Relaxed surfaces of InCrO3 (R-3)

Miller indices refer to the conventional cell with roughly a = 5.2 Å, c = 14.2 Å. A slab's termination, or an adsorbate's site, needn't be the most stable one. Unless it was free, the lattice is the bulk crystal's, which may come from another functional.

A (0001) slab (12 Cr, 12 In and 36 O atoms), relaxed in r2SCAN:
60
Lattice="5.2381 0 0 -0.0032 9.0531 0 0 0 27.6521" pbc="T T F"
In 0.009 3.014 7.72
In 2.627 7.541 7.72
O 1.598 0.189 7.967
O 4.283 1.273 7.968
O 1.998 3.053 7.954
O 4.215 4.716 7.967
O 1.662 5.8 7.968
O 4.615 7.579 7.954
Cr 2.626 1.508 8.953
Cr 0.006 6.035 8.953
Cr 2.625 4.519 9.117
Cr 0.005 9.045 9.117
O 3.497 0.163 10.173
O 1.027 1.421 10.173
O 3.351 2.928 10.183
O 0.877 4.69 10.173
O 3.644 5.948 10.173
O 0.73 7.455 10.183
In 0.006 3.012 11.095
In 2.624 7.539 11.095
In 2.625 1.505 11.839
In 0.005 6.031 11.839
O 4.54 1.608 12.718
O 1.576 3.106 12.725
O 4.379 4.323 12.725
O 1.919 6.135 12.718
O 4.194 7.632 12.725
O 1.758 8.849 12.725
Cr 2.626 4.524 13.662
Cr 0.005 9.051 13.662
Cr 0.007 3.008 13.99
Cr 2.625 7.535 13.99
O 0.714 1.397 14.934
O 3.492 3.209 14.927
O 1.057 4.426 14.927
O 3.331 5.924 14.934
O 0.871 7.736 14.927
O 3.674 8.953 14.927
In 2.628 1.501 15.813
In 0.007 6.027 15.813
In 2.627 4.52 16.557
In 0.006 9.046 16.557
O 1.902 0.077 17.469
O 4.226 1.585 17.479
O 1.756 2.842 17.48
O 4.52 4.604 17.469
O 1.606 6.111 17.479
O 4.373 7.369 17.48
Cr 0.007 3.013 18.535
Cr 2.625 7.54 18.535
Cr 2.627 1.497 18.699
Cr 0.006 6.024 18.699
O 0.97 1.733 19.684
O 3.656 2.816 19.685
O 0.635 4.479 19.698
O 3.588 6.259 19.684
O 1.035 7.343 19.685
O 3.252 9.006 19.698
In 2.623 4.518 19.932
In 0.003 9.045 19.932

A (01-12) slab (8 Cr, 8 In and 24 O atoms), relaxed in r2SCAN:
40
Lattice="5.2381 0 0 0.0013 5.5979 0 0 0 28.2145" pbc="T T F"
O 0.706 4.291 7.229
O 1.72 1.604 7.363
In 2.517 5.197 7.552
Cr 0.097 2.55 7.757
O 4.155 0.986 8.244
O 3.661 3.581 8.347
Cr 2.615 2.003 9.063
In 5.207 5.033 9.205
O 0.867 2.884 9.469
O 1.909 0.189 9.636
O 3.323 1.954 10.969
O 4.377 4.82 11.129
In 5.231 2.71 11.37
Cr 2.624 0.138 11.476
O 1.567 4.172 12.153
O 1.067 1.141 12.259
Cr 0.01 5.182 12.918
In 2.622 2.601 13.061
O 3.504 0.499 13.254
O 4.546 3.366 13.424
O 0.711 5.113 14.79
O 1.752 2.382 14.961
In 2.633 0.281 15.154
Cr 0.009 3.297 15.297
O 4.188 1.741 15.955
O 3.69 4.308 16.062
Cr 2.631 2.744 16.738
In 0.024 0.171 16.844
O 0.88 3.66 17.086
O 1.933 0.928 17.246
O 3.347 2.693 18.578
O 4.39 5.595 18.745
In 0.05 3.447 19.01
Cr 2.641 0.879 19.152
O 1.597 4.898 19.867
O 1.101 1.896 19.971
Cr 5.16 0.332 20.458
In 2.74 3.283 20.663
O 3.536 1.279 20.851
O 4.552 4.189 20.986
